Relaxed surfaces of TiGeGa2Li2O8 (R3)

Miller indices refer to the conventional cell with roughly a = 14.1 Å, c = 9.4 Å. A slab's termination, or an adsorbate's site, needn't be the most stable one. Unless it was free, the lattice is the bulk crystal's, which may come from another functional.

A (10-10) slab (18 Ga, 9 Ge, 18 Li, 72 O and 9 Ti atoms), relaxed in r2SCAN with the first 54 atoms held:
126
Lattice="9.3906 0 0 0 14.0518 0 0 0 26.9771" pbc="T T F"
Li 2.353 2.821 11.209
Ga 8.675 2.827 11.227
Ti 5.48 2.869 11.247
O 8.663 4.655 11.419
O 3.864 9.331 11.406
O 2.403 4.739 11.463
O 5.533 4.658 11.514
O 6.995 9.335 11.527
O 0.734 9.438 11.463
Ga 3.881 11.144 11.679
Ge 0.781 11.176 11.688
Li 7.053 11.249 11.737
O 2.289 11.636 12.485
O 5.348 11.711 12.618
O 8.764 11.737 12.561
O 8.764 2.105 12.922
O 5.348 2.169 12.917
O 2.218 7.198 12.918
O 8.549 7.351 12.92
Ga 0.751 8.295 12.897
Ge 7.042 8.271 12.92
O 2.289 2.091 13.048
O 5.634 7.235 12.97
Li 3.923 8.192 12.959
Ti 2.349 5.402 13.146
Ga 5.545 5.406 13.193
Li 8.613 5.393 13.207
Ge 0.781 1.631 13.845
Li 7.053 1.636 13.757
Ga 3.881 1.639 13.877
O 3.927 5.028 13.991
Ga 8.675 12.845 14.033
Li 2.353 12.864 14.037
O 7.057 13.725 13.962
O 0.758 13.938 14.038
O 0.877 4.868 14.061
O 7.018 4.855 14.137
Ti 5.48 12.806 14.059
O 4.007 13.865 14.065
O 7.018 9.311 14.334
O 0.877 9.37 14.384
O 3.927 9.351 14.557
Li 8.613 9.847 15.265
Ti 2.349 9.895 15.304
Ga 5.545 9.852 15.284
O 0.734 2.305 15.463
O 6.995 2.412 15.519
O 5.533 11.68 15.475
O 8.663 11.765 15.52
O 3.864 2.309 15.584
O 2.403 11.684 15.571
Ga 0.751 4.118 15.736
Ge 7.042 4.15 15.745
Li 3.923 4.223 15.793
Li 7.868 0.544 7.261
O 3.683 2.099 7.402
Ga 4.741 0.673 7.714
O 6.368 1.453 7.707
O 4.955 12.94 7.695
O 8.985 2.01 7.859
Li 0.665 3.624 8.135
Ga 7.208 2.908 8.501
O 8.694 13.518 8.522
O 2.044 0.199 8.6
Ge 3.981 3.318 8.611
O 2.601 4.4 8.648
O 5.575 4.052 8.678
O 8.335 4.442 8.67
O 2.518 9.367 8.804
Ge 0.496 0.832 8.881
O 8.375 9.972 8.912
Ti 5.267 11.611 8.939
O 5.373 9.554 9.067
Ga 8.51 11.817 9.204
Li 2.274 12.579 9.248
Li 0.792 9.174 9.42
O 0.8 6.511 9.692
O 7.251 7.052 9.748
Ge 3.786 8.759 9.722
Ga 7.097 8.919 9.727
Li 5.572 5.878 9.79
O 3.914 6.963 9.818
Ti 8.574 5.747 9.91
Ga 2.47 5.794 9.909
O 6.74 11.949 9.868
O 3.929 11.951 10.027
O 0.733 11.873 10.104
O 4.015 2.451 10.227
O 0.625 1.941 10.331
O 7.07 2.372 10.408
O 5.7 4.986 16.519
O 8.548 4.554 16.636
O 2.172 4.672 16.857
O 8.632 8.924 16.905
O 5.607 9.105 16.945
O 5.374 0.299 17.01
Li 0.643 1.031 17.043
Ge 3.869 1.195 16.968
Ga 6.977 1.245 17.049
O 2.276 9.152 16.994
O 2.465 0.17 17.075
O 8.26 13.993 17.162
Ti 8.553 12.182 17.278
Ga 2.493 12.341 17.343
Li 5.337 12.295 17.363
Ga 0.785 8.394 17.585
Ge 7.111 9.181 17.831
Li 3.948 9.743 17.948
O 0.768 11.994 17.944
Ga 5.889 6.189 18.034
O 4.137 6.706 18.143
O 7.343 10.917 18.141
O 3.868 11.552 18.104
O 0.565 2.629 18.169
O 3.8 2.379 18.294
Ti 2.556 5.906 18.3
O 7.092 2.353 18.488
Ga 2.197 3.225 18.512
Ti 8.392 3.738 18.632
O 1.086 6.997 18.603
O 6.985 7.663 18.721
Li 5.554 3.339 18.937
O 6.743 4.943 19.009
O 2.711 4.651 19.531
Li 8.014 6.077 19.868
O 9.083 4.51 19.954

A (10-10) slab (18 Ga, 9 Ge, 18 Li, 72 O and 9 Ti atoms), relaxed in r2SCAN with the first 54 atoms held:
126
Lattice="9.3906 0 0 0 14.0518 0 0 0 26.9207" pbc="T T F"
Li 8.613 9.847 11.152
Ti 2.349 9.895 11.191
Ga 5.545 9.852 11.171
O 0.734 2.305 11.35
O 6.995 2.412 11.406
O 5.533 11.68 11.362
O 8.663 11.765 11.407
O 3.864 2.309 11.471
O 2.403 11.684 11.458
Ga 0.751 4.118 11.623
Ge 7.042 4.15 11.632
Li 3.923 4.223 11.68
O 8.549 4.61 12.429
O 5.634 4.711 12.504
O 2.218 4.685 12.562
Ga 7.011 1.269 12.84
O 2.503 0.209 12.914
O 8.478 0.173 12.862
O 5.419 0.325 12.864
Li 0.793 1.166 12.903
Ge 3.912 1.245 12.863
O 5.634 9.131 12.866
O 2.218 9.195 12.86
O 8.549 9.117 12.991
Ga 2.415 12.432 13.137
Ti 8.61 12.428 13.09
Li 5.483 12.419 13.151
Li 3.923 8.662 13.701
Ga 0.751 8.665 13.82
Ge 7.042 8.657 13.789
O 3.927 6.699 13.905
O 0.796 12.054 13.934
Ti 2.349 5.78 14.003
Ga 5.545 5.819 13.976
Li 8.613 5.838 13.981
O 0.877 6.839 14.008
O 7.018 6.912 13.982
O 7.137 11.894 14.004
O 3.888 11.881 14.081
O 3.888 2.285 14.278
O 7.137 2.344 14.328
O 0.796 2.325 14.501
Ga 2.415 2.827 15.227
Li 5.483 2.821 15.209
Ti 8.61 2.869 15.247
O 2.403 4.655 15.419
O 6.995 9.331 15.406
O 5.533 4.739 15.463
O 8.663 4.658 15.514
O 0.734 9.335 15.527
O 3.864 9.438 15.463
Ga 7.011 11.144 15.679
Li 0.793 11.249 15.737
Ge 3.912 11.176 15.688
O 0.793 9.128 7.325
O 1.084 5.81 7.383
O 5.613 9.211 7.779
Ga 0.476 7.451 7.986
Li 7.045 10.828 7.982
O 8.041 7.445 8.164
Ga 4.275 10.267 8.492
Ge 0.947 10.375 8.494
O 2.595 11.033 8.471
O 8.979 11.497 8.524
O 5.413 11.711 8.589
O 8.724 2.288 8.844
Ge 6.526 7.993 8.758
O 2.247 2.203 8.93
O 5.247 2.943 8.913
Li 8.528 4.149 8.886
O 5.369 6.695 8.911
Ti 1.912 5.457 8.973
Ga 5.319 4.774 9.243
O 1.863 7.238 9.376
Li 7.014 1.902 9.473
Ga 3.896 1.933 9.649
Ge 0.72 1.726 9.663
O 4.195 0.044 9.805
O 3.578 5.072 9.795
Li 3.744 7.175 9.783
O 7.16 13.686 9.751
O 0.81 13.969 9.836
O 0.584 4.783 9.94
Ga 8.786 12.834 9.868
Li 2.499 13.111 9.902
O 7.003 4.798 10.006
Ti 5.551 12.907 9.952
O 6.88 9.061 10.184
O 0.868 9.68 10.178
O 3.959 9.375 10.282
O 5.435 11.439 16.583
O 2.517 11.776 16.608
O 8.418 11.674 16.792
O 8.517 2.156 16.944
Ge 0.753 8.214 16.905
Ga 3.844 8.281 16.941
O 2.577 2.141 16.98
O 5.569 2.516 17.03
O 8.739 7.217 17.032
O 2.263 7.338 16.975
Li 6.962 8.05 17.04
O 5.215 7.111 17.076
Ti 5.441 5.259 17.195
Ga 2.654 13.715 17.168
O 4.339 13.922 17.183
Ga 8.749 5.312 17.295
Li 2.291 5.228 17.394
Ga 6.938 1.581 17.59
O 0.931 13.859 17.638
Li 0.829 2.762 17.906
O 7.029 5.08 17.93
Ge 4.029 2.546 18.01
O 4 4.355 18.004
O 0.742 4.555 18.057
Ti 8.772 13.079 18.078
O 0.73 9.452 18.199
O 3.872 9.611 18.252
Li 2.275 10.573 18.324
O 7.279 0.036 18.395
O 6.963 9.697 18.407
Ga 8.601 10.376 18.467
Ti 5.353 10.671 18.454
Li 4.928 13.892 19.033
O 4.285 1.643 19.402
O 9.036 11.898 19.378
O 5.096 11.95 19.486

A (01-12) slab (18 Ga, 9 Ge, 18 Li, 72 O and 9 Ti atoms), relaxed in r2SCAN with the first 46 atoms held:
126
Lattice="8.6957 0 0 0 14.0518 0 0 0 27.8779" pbc="T T F"
O 6.023 9.024 11.732
Ga 5.9 12.413 11.731
O 6.121 0.187 11.781
Ga 1.733 8.233 11.767
Li 0.941 1.633 12.006
O 0.65 13.727 12.05
Li 5.059 5.86 12.1
O 0.729 4.92 12.249
O 0.392 9.34 12.379
Ga 3.85 2.908 12.522
O 3.589 4.721 12.604
O 7.986 2.371 12.696
Ga 7.812 4.199 12.777
O 2.269 7.14 13.139
O 2.634 11.707 13.126
Ti 6.646 1.246 13.156
O 2.333 2.158 13.242
Ge 2.097 5.395 13.231
O 5.533 11.883 13.445
Ga 5.861 8.645 13.529
Ga 1.201 12.783 13.544
O 5.254 2.341 13.552
O 5.685 6.817 13.692
Ge 0.085 9.902 14.007
O 8.553 11.64 14.044
O 4.291 9.394 14.122
Ti 4.023 11.183 14.169
O 7.456 4.741 14.493
Li 2.842 8.214 14.627
O 7.272 9.197 14.564
O 7.123 0.327 14.663
Li 6.93 12.416 14.733
Ti 2.01 1.623 14.945
O 1.896 4.935 14.924
O 1.749 13.879 14.904
Ge 6.145 5.781 15.024
O 1.371 9.441 15.126
Li 5.046 2.803 15.46
O 4.829 4.717 15.481
O 0.459 2.287 15.601
Li 0.203 4.205 15.646
O 3.894 11.727 15.909
Ga 7.771 1.207 16.147
O 3.365 1.998 16.113
Ga 3.243 5.387 16.111
O 3.463 7.213 16.161
O 0.332 7.315 7.55
Li 3.466 8.499 7.73
O 3.309 12.407 7.906
O 3.041 6.688 8
O 1.932 9.667 8.008
O 6.134 12.009 8.026
Li 6.99 13.86 8.205
O 2.019 1.873 8.269
Ga 1.393 6.06 8.526
O 5.714 4.907 8.581
Ti 0.559 8.588 8.698
Ga 2.197 11.285 8.662
O 5.297 0.381 8.763
Ga 6.308 10.428 8.788
Ge 4.728 12.852 8.829
O 4.932 9.263 8.87
O 0.062 4.977 9.109
Ga 4.181 5.7 9.055
Ga 0.353 1.71 9.171
O 7.387 2.476 9.171
O 7.82 9.6 9.187
O 8.571 13.947 9.281
O 2.754 4.522 9.392
Ti 7.11 4.281 9.525
Ge 2.767 2.739 9.611
O 1.164 7.551 10.099
Li 5.731 1.422 10.194
O 1.412 11.705 10.206
O 4.617 11.961 10.403
O 4.517 6.809 10.514
O 1.257 2.58 10.557
Li 1.118 4.449 10.594
Ti 4.675 8.587 10.594
Ge 0.125 12.851 10.635
O 4.106 2.41 10.683
O 7.432 11.782 10.883
O 3.12 9.305 11.164
Li 7.73 9.843 11.198
O 6.742 4.586 11.279
Li 2.918 11.218 11.378
O 6.645 6.79 16.339
Li 7.006 8.626 16.432
O 6.784 11.886 16.489
Li 2.406 12.996 16.452
O 6.493 2.431 16.583
Ga 1.2 9.99 16.901
O 0.981 11.816 17
Ga 5.223 11.191 17.132
O 5.343 9.35 17.219
O 0.071 5.05 17.354
O 8.393 9.229 17.505
O 8.194 0.038 17.557
O 2.803 4.549 17.64
Ti 3.889 8.291 17.553
Ge 8.093 12.33 17.612
Ga 7.313 5.934 17.904
O 2.664 9.556 17.892
O 3.209 13.97 17.923
Ga 3.422 1.917 17.994
Ge 6.388 3.07 18.277
O 5.971 4.778 18.379
Ti 1.112 4.007 18.592
O 1.829 2.217 18.722
O 4.842 11.847 18.809
Li 0.264 1.287 18.926
O 4.989 2.173 18.863
O 7.974 2.839 18.943
O 4.179 7.362 19.132
O 7.306 7.351 19.123
O 7.736 11.45 19.078
Ge 3.389 12.769 19.095
Li 3.26 5.401 19.272
Ti 8.01 9.419 19.322
Ga 5.743 7.913 19.778
O 1.536 4.901 19.948
Li 2.193 10.289 19.998
Li 6.141 11.312 20.086
O 0.697 9.346 20.242
O 2.424 12.136 20.275
O 6.31 9.48 20.368

A (4-3-11) slab (24 Ga, 12 Ge, 24 Li, 96 O and 12 Ti atoms), relaxed in r2SCAN with the first 62 atoms held:
168
Lattice="10.2475 0 0 3.8973 16.4453 0 0 0 27.2886" pbc="T T F"
Li 8.936 4.831 11.383
Ga 4.005 11.453 11.431
O 12.632 12.333 11.428
Ga 3.06 4.152 11.585
Ti 8.403 10.861 11.565
Ga 8.087 1.677 11.729
O 1.699 2.935 11.752
O 4.716 3.406 11.819
O 9.444 9.394 11.888
O 7.673 3.451 12.013
O 7.7 14.515 11.998
O 6.056 8.623 12.244
O 10.714 14.545 12.297
O 13.702 14.942 12.342
Ge 7.41 16.231 12.299
Ti 12.337 13.768 12.521
Ge 11.439 6.392 12.635
Ga 7.048 7.092 12.565
O 2.744 5.557 12.749
Li 6.51 13.087 12.681
Ti 6.119 3.935 12.843
O 10.13 5.244 12.838
O 7.499 11.46 13.019
O 1.962 0.072 13.055
O 5.947 5.721 13.107
O 4.235 10.731 13.113
O 7.928 0.799 13.336
O 4.771 0.389 13.364
Li 1.569 1.96 13.408
Ge 5.136 9.309 13.586
Li 10.379 15.977 13.554
Li 9.603 8.671 13.718
Ga 4.639 15.294 13.702
O 11.309 7.707 13.781
Li 4.239 6.215 13.868
O 8.173 7.408 13.979
O 10.077 2.496 14.172
O 4.002 8.1 14.165
O 12.437 13.221 14.249
O 5.535 13.769 14.191
O 5.94 2.985 14.373
Ga 9.924 4.307 14.4
Ga 4.618 1.729 14.607
O 2.998 2.609 14.604
Li 3.199 11.553 14.56
Ti 9.016 1.138 14.741
Ga 7.571 10.874 14.762
Ga 2.35 8.398 14.905
O 6.209 9.657 14.928
O 9.227 10.128 14.995
O 13.954 16.116 15.064
O 8.313 4.791 15.174
O 12.184 10.173 15.189
O 10.567 15.344 15.42
O 11.327 4.821 15.473
O 4.068 5.219 15.518
Ge 8.023 6.507 15.475
Ti 2.703 4.044 15.697
Ga 11.558 13.814 15.741
Ge 5.702 13.114 15.811
Li 7.123 3.364 15.857
O 7.254 12.279 15.925
O 4.211 5.619 7.421
O 9.089 11.422 7.539
Li 4.316 11.489 7.455
O 1.441 4.6 7.554
O 2.687 10.528 7.561
Li 10.974 11.258 7.561
Ga 4.81 1.158 7.806
O 5.939 10.748 7.834
O 6.49 0.558 7.911
O 4.199 2.812 7.882
O 7.471 16.33 7.951
Ti 3.183 4.314 8.128
O 8.595 5.598 8.204
Ga 4.674 7.135 8.211
Li 8.317 14.551 8.268
Ga 10.139 4.769 8.372
Ga 7.519 11.42 8.358
O 4.084 13.235 8.514
O 6.263 7.661 8.742
O 11.235 12.702 8.685
O 3.193 7.927 8.84
O 7.104 13.264 8.844
Ga 12.626 13.681 8.837
Ge 2.821 9.687 9.028
O 1.542 1.89 9.088
Ti 7.932 6.961 9.249
O 9.218 8.145 9.185
Ga 2.488 0.34 9.356
O 12.401 15.431 9.424
Ge 10.801 16.17 9.42
Li 5.897 9.671 9.459
Ti 5.529 13.627 9.602
O 9.522 15.01 9.675
O 3.07 4.845 9.867
Li 2.435 6.647 9.94
O 11.569 9.82 9.941
O 5.332 15.419 9.918
O 9.981 3.938 9.969
O 4.117 10.189 10.119
O 7.455 10.591 10.097
Li 11.119 11.69 10.262
Ge 0.64 2.509 10.433
Ga 10.358 8.603 10.528
O 6.781 0.997 10.634
Li 13.893 15.927 10.677
O 3.633 0.697 10.804
O 9.741 1.339 11.039
Li 5.105 1.781 10.983
O 7.845 6.456 11.007
O 11.259 7.037 11.012
O 9.51 12.229 11.115
O 5.308 12.724 11.162
Ga 9.313 14.017 11.211
Ti 10.629 10.695 16.009
O 4.422 11.943 16.008
O 8.167 1.742 16.234
O 6.469 6.807 16.221
O 4.977 1.1 16.308
O 10.427 12.467 16.288
O 9.27 7.141 16.538
O 2.228 7.503 16.51
Li 6.018 8.696 16.603
Li 10.986 6.291 16.686
Ge 9.76 16.111 16.779
Ga 5.229 5.63 16.884
Li 3.877 15.357 16.937
O 5.66 14.417 16.957
O 12.731 14.133 17.085
O 2.828 3.571 17.439
O 6.206 4.137 17.383
O 4.263 9.298 17.514
O 2.417 0.73 17.581
O 7.507 9.484 17.597
O 10.409 9.766 17.551
O 8.646 15.007 17.62
Li 3.83 1.947 17.713
Ga 4.111 11.146 17.665
Ga 9.057 8.523 17.771
Ti 7.224 11.305 17.862
Ga 6.896 15.406 17.878
Ga 8.357 1.165 17.982
Ti 3.247 7.873 17.958
Li 9.613 13.101 17.996
O 6.89 0.062 18.146
O 4.328 6.47 18.215
O 9.958 0.414 18.298
O 12.729 11.555 18.348
O 5.606 11.792 18.543
Ge 6.219 3.03 18.716
Ge 12.522 13.349 18.71
O 11.388 5.555 18.771
O 8.371 12.036 18.806
Ga 1.782 3.888 18.866
Ti 1.351 0.683 19.032
Li 11.574 10.194 18.965
O 7.837 2.586 19.058
O 10.896 13.589 19.19
O 4.793 2.439 19.313
O 2.013 8.217 19.341
O 9.452 7.661 19.355
Li 10.291 15.224 19.456
Li 5.266 13.615 19.567
O 6.073 15.541 19.554
O 1.438 2.404 19.749
O 3.536 13.888 19.698
Ge 10.996 7.014 19.813

A (11-20) slab (12 Ga, 6 Ge, 12 Li, 48 O and 6 Ti atoms), relaxed in r2SCAN with the first 36 atoms held:
84
Lattice="8.6957 0 0 3.3803 8.7611 0 0 0 28.4655" pbc="T T F"
O 4.606 0.798 11.832
O 6.948 6.605 11.836
O 4.029 7.609 11.788
O 1.874 1.654 11.862
O 5.774 3.703 11.917
O 3.049 4.862 11.889
O 7.648 1.344 12.046
O 9.93 7.046 12.032
O 8.681 4.214 12.205
Li 6.256 0.108 12.57
Ti 7.325 3.047 12.58
Ga 8.519 6.012 12.584
Ti 3.266 1.258 12.958
Ga 4.391 4.249 12.996
Li 5.5 7.11 13.015
O 3.742 2.765 13.876
O 6.121 8.644 14.017
O 4.927 5.622 14.09
O 7.065 3.006 14.376
O 8.343 6.175 14.412
O 5.965 0.151 14.528
Li 7.717 4.582 15.37
Ge 8.803 7.507 15.448
Ga 6.517 1.645 15.472
Li 3.55 2.835 15.84
Ge 4.755 5.713 15.835
Ga 5.9 8.594 15.842
O 3.387 4.731 16.309
O 4.553 7.406 16.294
O 2.152 1.547 16.372
O 7.95 1.228 16.548
O 9.209 4.011 16.529
O 6.247 5.087 16.508
O 10.114 6.975 16.488
O 7.487 7.964 16.513
O 5.173 2.146 16.615
O 3.706 7.669 7.348
O 2.281 1.818 7.398
O 3.314 4.565 7.586
Li 1.425 0.265 7.654
Ga 3.706 6.206 8.249
Ge 2.726 3.129 8.317
Li 9.629 7.31 8.787
O 8.083 6.05 9.186
O 5.889 0.475 9.254
O 7.076 3.183 9.35
Ga 8.524 4.349 9.306
Ge 7.255 1.465 9.447
O 8.815 0.825 9.534
O 10.069 3.593 9.503
O 5.142 5.786 9.543
O 3.919 2.704 9.626
O 11.062 6.486 9.619
O 6.38 8.458 9.582
Ga 4.197 0.978 10.014
Li 5.231 3.956 10.008
Ti 6.547 6.736 10.045
Ga 0.541 0.583 11.309
Li 1.793 3.531 11.347
Ge 2.733 6.478 11.292
Li 11.56 8.103 16.764
Ti 9.292 2.304 17.042
Ga 10.482 5.288 17.118
Ge 5.591 2.088 18.346
Ga 6.515 5.093 18.361
O 3.094 7.719 18.499
Li 7.893 7.871 18.458
O 8.002 6.017 18.747
O 0.911 2.146 18.844
O 6.792 3.278 18.77
Ga 2.601 1.551 18.922
O 1.998 4.993 18.89
O 6.012 0.54 19.023
O 6.093 8.55 18.985
O 4.028 2.609 19.061
O 5.071 5.754 19.314
Li 3.686 4.492 19.41
Ti 4.575 7.551 19.493
Ga 10.709 8.269 19.939
Ti 9.279 5.548 20.026
Li 8.251 2.842 20.075
O 3.693 8.35 20.84
O 9.706 7.12 20.851
O 8.763 4.267 21.009
